Relaxed structures: I4/mmm In(101) on Pna21 BiInO3(100)

10 cells of In(101) on 2 of BiInO3(100), with [1-3-1] along [010]; the film is strained by +0.2% and −2.1% in the plane and +1.8% along its normal. The learned potential PET-MAD placed the film on the substrate, for up to three pairs of terminations. DFT then relaxed up to 6 Å on each side of the interface, with the rest of the substrate held and the rest of the film rigid, and the same atoms of each slab alone.

The interface (Bi28In78O84), relaxed in r2SCAN+rVV10:
190
Lattice="5.6183 0 0 0 16.645 0 0 0 46.08" pbc="T T F"
O 3.938 1.858 6.627
O 3.833 5.842 6.556
O 3.938 10.18 6.627
O 3.833 14.164 6.556
Bi 3.04 0.002 7.087
Bi 3.04 8.324 7.087
O 0.732 3.949 7.254
O 0.732 12.272 7.254
In 0.024 2.031 7.749
Bi 2.853 4.308 7.745
In 5.562 5.933 7.678
In 0.024 10.354 7.749
Bi 2.853 12.631 7.745
In 5.562 14.255 7.678
O 4.978 8.033 7.94
O 4.978 16.356 7.94
O 1.873 6.187 8.52
O 1.873 14.51 8.52
O 1.795 1.15 8.642
O 1.795 9.472 8.642
O 4.517 5.354 9.441
O 4.517 13.676 9.441
O 4.769 1.953 9.702
O 4.769 10.275 9.702
O 2.126 3.852 10.241
O 2.126 12.175 10.241
Bi 5.581 8.252 10.252
Bi 5.581 16.575 10.252
In 2.781 1.85 10.517
In 2.781 10.172 10.517
In 2.779 5.98 10.557
In 2.779 14.302 10.557
O 3.441 8.021 10.835
O 3.441 16.343 10.835
Bi 5.614 4.11 10.967
Bi 5.614 12.433 10.967
O 0.9 6.107 11.56
O 0.9 14.429 11.56
O 1.094 1.204 11.795
O 1.094 9.527 11.795
O 3.903 5.366 12.323
O 3.903 13.688 12.323
O 3.706 1.941 12.571
O 3.706 10.264 12.571
Bi 2.816 8.309 13.201
Bi 2.816 16.632 13.201
O 0.643 3.872 13.274
O 0.643 12.195 13.274
In 0.002 1.856 13.553
In 5.616 6.017 13.551
In 0.002 10.178 13.553
In 5.616 14.339 13.551
O 4.975 8.034 13.83
O 4.975 16.356 13.83
Bi 2.802 4.148 13.902
Bi 2.802 12.47 13.902
O 1.912 6.102 14.533
O 1.912 14.425 14.533
O 1.715 1.204 14.781
O 1.715 9.527 14.781
O 4.524 5.366 15.309
O 4.524 13.688 15.309
O 4.721 1.941 15.557
O 4.721 10.264 15.557
Bi 5.611 8.309 16.187
Bi 5.611 16.632 16.187
O 2.166 3.872 16.26
O 2.166 12.195 16.26
In 2.807 1.856 16.539
In 2.811 6.017 16.537
In 2.807 10.178 16.539
In 2.811 14.339 16.537
O 3.452 8.034 16.816
O 3.452 16.356 16.816
Bi 0.007 4.148 16.888
Bi 0.007 12.47 16.888
O 0.897 6.102 17.518
O 0.897 14.425 17.518
O 1.094 1.204 17.767
O 1.094 9.527 17.767
O 3.903 5.366 18.295
O 3.903 13.688 18.295
O 3.706 1.941 18.543
O 3.706 10.264 18.543
O 0.643 3.872 19.246
Bi 2.816 8.309 19.173
O 0.643 12.195 19.246
Bi 2.816 16.632 19.173
In 0.002 1.856 19.524
In 5.616 6.017 19.523
In 0.002 10.178 19.524
In 5.616 14.339 19.523
O 4.975 8.034 19.802
O 4.975 16.356 19.802
Bi 2.802 4.148 19.874
Bi 2.802 12.47 19.874
O 1.912 6.102 20.504
O 1.912 14.425 20.504
O 1.715 1.204 20.752
O 1.715 9.527 20.752
O 4.524 5.366 21.281
O 4.524 13.688 21.281
O 4.726 1.922 21.51
O 4.71 10.263 21.519
Bi 5.616 8.337 22.144
Bi 0.008 16.601 22.139
O 2.186 3.866 22.223
O 2.172 12.192 22.241
In 2.823 1.842 22.481
In 2.833 6.011 22.507
In 2.805 10.174 22.518
In 2.805 14.322 22.526
Bi 0.034 4.095 22.791
O 3.465 8.018 22.757
O 3.479 16.346 22.82
Bi 0.017 12.475 22.897
O 0.893 6.097 23.408
O 0.876 14.442 23.515
O 1.099 1.205 23.685
O 1.087 9.51 23.77
O 3.903 5.291 24.322
O 3.912 13.625 24.281
O 3.768 2.05 24.456
O 3.764 10.225 24.504
Bi 2.843 0.046 25.146
O 0.705 3.872 25.089
Bi 2.816 8.32 25.129
O 0.738 12.175 25.18
In 0.063 6.044 25.36
In 0.052 1.847 25.467
In 0.03 10.123 25.624
In 5.612 14.358 25.584
Bi 2.793 4.011 25.812
Bi 2.793 12.466 25.869
O 4.957 16.469 25.917
O 4.915 7.931 25.962
O 2.014 14.509 26.341
O 1.906 1.586 26.492
O 1.847 5.957 26.479
O 1.88 9.609 26.599
In 4.574 7.462 28.337
In 4.875 0.15 28.353
In 4.966 3.361 28.477
In 4.721 10.623 28.499
In 4.889 13.664 28.472
In 2.097 15.147 28.496
In 2.103 1.672 28.667
In 1.504 5.835 28.653
In 1.911 9.026 28.682
In 2.001 12.143 29.15
In 2.872 3.994 30.838
In 5.581 8.981 31.296
In 5.613 15.633 31.339
In 0.086 2.34 31.432
In 5.566 5.636 31.539
In 2.766 7.288 31.532
In 5.421 12.335 31.453
In 2.844 0.691 31.589
In 2.769 10.528 31.623
In 2.756 14.082 31.574
In 0.775 0.672 34.246
In 3.584 2.336 34.246
In 0.775 4.001 34.246
In 3.584 5.665 34.246
In 0.775 7.33 34.246
In 3.584 8.994 34.246
In 0.775 10.659 34.246
In 3.584 12.323 34.246
In 0.775 13.988 34.246
In 3.584 15.652 34.246
In 4.505 0.699 36.915
In 1.696 2.363 36.915
In 4.505 4.028 36.915
In 1.696 5.692 36.915
In 4.505 7.357 36.915
In 1.696 9.021 36.915
In 4.505 10.686 36.915
In 1.696 12.35 36.915
In 4.505 14.015 36.915
In 1.696 15.679 36.915
In 2.604 0.698 39.637
In 5.413 2.362 39.637
In 2.604 4.027 39.637
In 5.413 5.691 39.637
In 2.604 7.356 39.637
In 5.413 9.02 39.637
In 2.604 10.685 39.637
In 5.413 12.349 39.637
In 2.604 14.014 39.637
In 5.413 15.678 39.637

The strained slab of I4/mmm In(101) alone (In50), relaxed in r2SCAN+rVV10:
50
Lattice="5.6183 0 0 0 16.645 0 0 0 24" pbc="T T F"
In 4.674 0.735 6.541
In 1.865 2.399 6.541
In 4.674 4.064 6.541
In 1.865 5.728 6.541
In 4.674 7.393 6.541
In 1.865 9.057 6.541
In 4.674 10.722 6.541
In 1.865 12.386 6.541
In 4.674 14.051 6.541
In 1.865 15.715 6.541
In 2.782 0.737 9.289
In 5.591 2.402 9.289
In 2.782 4.066 9.289
In 5.591 5.731 9.289
In 2.782 7.395 9.289
In 5.591 9.06 9.289
In 2.782 10.724 9.289
In 5.591 12.389 9.289
In 2.782 14.053 9.289
In 5.591 15.717 9.289
In 0.872 0.758 11.992
In 3.681 2.423 11.992
In 0.872 4.087 11.992
In 3.681 5.752 11.992
In 0.872 7.416 11.992
In 3.681 9.081 11.992
In 0.872 10.745 11.992
In 3.681 12.409 11.992
In 0.872 14.074 11.992
In 3.681 15.739 11.992
In 4.602 0.785 14.661
In 1.793 2.45 14.661
In 4.602 4.114 14.661
In 1.793 5.779 14.661
In 4.602 7.443 14.661
In 1.793 9.108 14.661
In 4.602 10.772 14.661
In 1.793 12.437 14.661
In 4.602 14.101 14.661
In 1.793 15.766 14.661
In 2.701 0.784 17.383
In 5.51 2.449 17.383
In 2.701 4.113 17.383
In 5.51 5.777 17.383
In 2.701 7.442 17.383
In 5.51 9.107 17.383
In 2.701 10.771 17.383
In 5.51 12.436 17.383
In 2.701 14.1 17.383
In 5.51 15.764 17.383
